Relaxed structures: CaPdPtGe2

Films of CaPdPtGe2 with (100) faces were cut to different thicknesses. Each has the bulk's composition, and bare surfaces. Indices refer to the conventional cell of the ordered crystal (P4/nmm). The in-plane lattice was held at the bulk's, and all atoms relaxed.

CaPdPtGe2 (P4/nmm), relaxed in PBEsol:
{"group": "P4/nmm", "origin": 2, "cell": {"a": 4.32, "c": 9.923}, "sites": [["Ca", "2c", 0.25, 0.25, 0.747], ["Ge", "2b", 0.25, 0.75, 0.5], ["Ge", "2c", 0.25, 0.25, 0.1261], ["Pd", "2a", 0.25, 0.75, 0], ["Pt", "2c", 0.25, 0.25, 0.3722]]}

The (100) surface of CaPdPtGe2 (P4/nmm), 4.3 Å film, relaxed in r2SCAN:
10
Lattice="4.3516 0 0 0 9.9364 0 0 0 15.1602" pbc="T T F"
Ge 0 1.142 6.276
Ge 2.176 4.668 6.446
Ca 0 7.628 6.602
Pd 2.176 0.081 6.704
Pt 0 3.53 6.911
Pt 2.176 6.407 8.249
Pd 0 9.856 8.456
Ca 2.176 2.308 8.559
Ge 0 5.269 8.715
Ge 2.176 8.794 8.884

The (100) surface of CaPdPtGe2 (P4/nmm), 4.3 Å film, relaxed in PBEsol:
10
Lattice="4.3204 0 0 0 9.9229 0 0 0 15.1602" pbc="T T F"
Ge 0 1.141 6.266
Ge 2.16 4.602 6.469
Ca 0 7.676 6.583
Pd 2.16 0.064 6.703
Pt 0 3.494 6.979
Pt 2.16 6.429 8.182
Pd 0 9.859 8.457
Ca 2.16 2.247 8.577
Ge 0 5.321 8.691
Ge 2.16 8.782 8.894

The (100) surface of CaPdPtGe2 (P4/nmm), 6.5 Å film, relaxed in r2SCAN:
15
Lattice="4.3516 0 0 0 9.9364 0 0 0 17.3204" pbc="T T F"
Ge 2.176 4.931 6.288
Ge 0 1.254 6.422
Pt 0 3.712 6.574
Ca 0 7.371 6.63
Pd 2.176 0.16 6.8
Ca 2.176 2.571 8.66
Ge 0 4.975 8.66
Pt 2.176 6.149 8.66
Ge 2.176 8.556 8.66
Pd 0 9.914 8.66
Pd 2.176 0.16 10.52
Pt 0 3.712 10.746
Ca 0 7.371 10.691
Ge 0 1.254 10.898
Ge 2.176 4.931 11.032

The (100) surface of CaPdPtGe2 (P4/nmm), 6.5 Å film, relaxed in PBEsol:
15
Lattice="4.3204 0 0 0 9.9229 0 0 0 17.3204" pbc="T T F"
Ge 2.16 4.928 6.305
Ge 0 1.254 6.431
Pt 0 3.702 6.572
Ca 0 7.375 6.661
Pd 2.16 0.161 6.812
Ca 2.16 2.559 8.66
Ge 0 4.955 8.66
Pt 2.16 6.141 8.66
Ge 2.16 8.543 8.66
Pd 0 9.894 8.66
Pd 2.16 0.161 10.508
Pt 0 3.702 10.748
Ca 0 7.375 10.659
Ge 0 1.254 10.889
Ge 2.16 4.928 11.016

The (100) surface of CaPdPtGe2 (P4/nmm), 8.6 Å film, relaxed in r2SCAN:
20
Lattice="4.3516 0 0 0 9.9364 0 0 0 19.4806" pbc="T T F"
Ge 0 1.218 6.295
Ge 2.176 4.871 6.327
Pt 0 3.687 6.586
Ca 0 7.392 6.684
Pd 2.176 0.182 6.767
Ca 2.176 2.529 8.605
Pt 2.176 6.219 8.63
Pd 0 9.921 8.629
Ge 0 4.981 8.675
Ge 2.176 8.66 8.708
Ge 0 1.276 10.773
Ge 2.176 4.955 10.806
Pd 2.176 0.016 10.851
Pt 0 3.717 10.851
Ca 0 7.408 10.875
Pd 0 9.754 12.714
Ca 2.176 2.544 12.796
Pt 2.176 6.25 12.894
Ge 0 5.065 13.154
Ge 2.176 8.718 13.185

The (100) surface of CaPdPtGe2 (P4/nmm), 8.6 Å film, relaxed in PBEsol:
20
Lattice="4.3204 0 0 0 9.9229 0 0 0 19.4806" pbc="T T F"
Ge 2.16 4.837 6.304
Ge 0 1.177 6.45
Pt 0 3.648 6.51
Ca 0 7.391 6.763
Pd 2.16 0.111 6.884
Ca 2.16 2.528 8.598
Ge 0 4.888 8.644
Pt 2.16 6.104 8.564
Pd 0 9.851 8.703
Ge 2.16 8.533 8.798
Ge 0 1.39 10.683
Pd 2.16 0.072 10.778
Ge 2.16 5.035 10.837
Pt 0 3.819 10.916
Ca 0 7.395 10.883
Pd 0 9.812 12.596
Ca 2.16 2.532 12.718
Pt 2.16 6.275 12.97
Ge 2.16 8.746 13.03
Ge 0 5.086 13.177
